Relaxed crystal structures

CaY2Se4 (C2/m), relaxed in HSEsol:
{"group": "I2/m", "cell": {"a": 7.096, "b": 4.084, "c": 14.266, "beta": 107.96}, "sites": [["Ca", "2a", 0, 0, 0], ["Y", "4i", 0.5023, 0, 0.2435], ["Se", "4i", 0.7744, 0, 0.138], ["Se", "4i", 0.2542, 0, 0.3704]]}

SrY2Se4 (C2/m), relaxed in HSEsol:
{"group": "I2/m", "cell": {"a": 7.08, "b": 4.135, "c": 14.992, "beta": 107.68}, "sites": [["Sr", "2a", 0, 0, 0], ["Y", "4i", 0.5037, 0, 0.2457], ["Se", "4i", 0.7739, 0, 0.1433], ["Se", "4i", 0.2481, 0, 0.3634]]}

CaLu2Se4 (C2/m), relaxed in HSEsol:
{"group": "I2/m", "cell": {"a": 6.928, "b": 4.019, "c": 14.28, "beta": 108.1}, "sites": [["Ca", "2a", 0, 0, 0], ["Lu", "4i", 0.5045, 0, 0.2464], ["Se", "4i", 0.7689, 0, 0.1376], ["Se", "4i", 0.2503, 0, 0.368]]}

BaLa2Se4 (C2/m), relaxed in HSEsol:
{"group": "I2/m", "cell": {"a": 7.612, "b": 4.4, "c": 15.679, "beta": 106.29}, "sites": [["Ba", "2a", 0, 0, 0], ["La", "4i", 0.4971, 0, 0.2377], ["Se", "4i", 0.7967, 0, 0.1531], ["Se", "4i", 0.2555, 0, 0.3631]]}

BaY2Se4 (Cm), relaxed in HSEsol:
{"group": "Cm", "cell": {"a": 15.376, "b": 4.179, "c": 6.947, "beta": 98.73}, "sites": [["Ba", "2a", 0.25, 0, 0.0833], ["Y", "2a", -0.0104, 0, -0.026], ["Y", "2a", 0.503, 0, 0.4943], ["Se", "2a", 0.1016, 0, 0.6891], ["Se", "2a", 0.5999, 0, 0.1763], ["Se", "2a", 0.8936, 0, 0.2905], ["Se", "2a", 0.3892, 0, 0.7808]]}
